Relaxed structures: Pnma Mg2SiO4(010) on F-43m BAs(110)

1 cell of Mg2SiO4(010) on 3 of BAs(110), with [001] along [001]; the film is strained by +0.9% and +0.2% in the plane and −0.2% along its normal. The learned potential PET-MAD placed the film on the substrate, for up to three pairs of terminations. DFT then relaxed up to 6 Å on each side of the interface, with the rest of the substrate held and the rest of the film rigid, and the same atoms of each slab alone.

The strained slab of Pnma Mg2SiO4(010) alone (28 Mg, 56 O and 14 Si atoms), relaxed in r2SCAN+rVV10:
98
Lattice="0 4.7805 0 -10.1409 0 0 0 0 33.6" pbc="T T F"
O -8.826 0.504 6.505
Mg -6.992 1.54 6.688
O -4.942 1.289 6.859
O -2.119 1.068 7.66
Si -3.643 1.688 7.821
O -8.392 2.852 7.803
Si -8.472 4.483 7.856
Mg -0.272 1.724 7.969
O -3.582 3.287 7.952
O -6.982 0.316 8.191
Mg -5.184 4.348 8.281
O -9.337 0.404 9.086
O -4.074 0.882 9.248
Mg -2.447 4.354 9.191
Mg -7.65 1.788 9.457
O -0.828 2.913 9.554
O -5.95 3.105 9.649
O -1.569 0.607 10.83
O -6.707 0.702 10.91
Mg -4.748 1.844 10.888
Si -1.583 2.23 10.854
O -3.053 2.964 10.866
O -8.178 3.157 10.874
Si -6.677 3.868 10.902
Mg -9.893 4.269 10.889
O -0.873 2.917 12.181
O -5.959 3.174 12.186
Mg -7.606 1.845 12.368
Mg -2.532 4.235 12.368
O -9.252 0.518 12.549
O -4.196 0.774 12.555
Mg -5.336 4.198 13.85
O -7.057 0.524 13.851
O -1.994 0.796 13.851
Si -3.492 1.496 13.851
Mg -0.268 1.888 13.85
O -8.547 2.968 13.851
O -3.451 3.113 13.85
Si -8.553 4.585 13.85
O -4.194 0.774 15.147
O -9.251 0.518 15.152
Mg -7.604 1.844 15.332
Mg -2.534 4.236 15.333
O -0.874 2.917 15.518
O -5.959 3.174 15.514
O -1.618 0.578 16.815
O -6.664 0.724 16.815
Mg -4.802 1.804 16.816
Si -1.577 2.195 16.815
O -3.075 2.894 16.816
O -8.153 3.167 16.815
Si -6.658 3.887 16.815
Mg -9.873 4.272 16.815
O -0.873 2.917 18.11
O -5.959 3.174 18.116
Mg -7.606 1.845 18.297
Mg -2.532 4.235 18.298
O -9.252 0.518 18.479
O -4.196 0.774 18.484
O -7.057 0.524 19.78
O -1.994 0.796 19.78
Si -3.492 1.496 19.78
Mg -0.268 1.888 19.779
O -8.547 2.968 19.78
O -3.451 3.113 19.779
Mg -5.336 4.198 19.779
Si -8.553 4.585 19.779
O -9.251 0.518 21.081
O -4.194 0.774 21.076
Mg -7.604 1.844 21.262
Mg -2.534 4.236 21.262
O -0.874 2.917 21.448
O -5.959 3.174 21.443
O -6.707 0.705 22.711
O -8.176 3.161 22.746
Si -6.677 3.872 22.725
Mg -9.9 4.265 22.746
O -1.57 0.605 22.794
Mg -4.749 1.846 22.75
Si -1.584 2.227 22.778
O -3.053 2.961 22.759
O -5.954 3.109 23.976
O -0.829 2.909 24.075
Mg -7.66 1.788 24.163
O -4.081 0.885 24.378
Mg -2.451 4.358 24.441
O -9.334 0.406 24.515
O -6.99 0.319 25.443
Mg -5.197 4.354 25.351
Mg -0.269 1.709 25.672
O -3.592 3.292 25.676
Si -3.651 1.695 25.807
O -8.394 2.855 25.818
Si -8.483 4.484 25.756
O -2.129 1.075 25.963
O -4.951 1.297 26.763
Mg -7.013 1.554 26.929
O -8.877 0.526 27.084
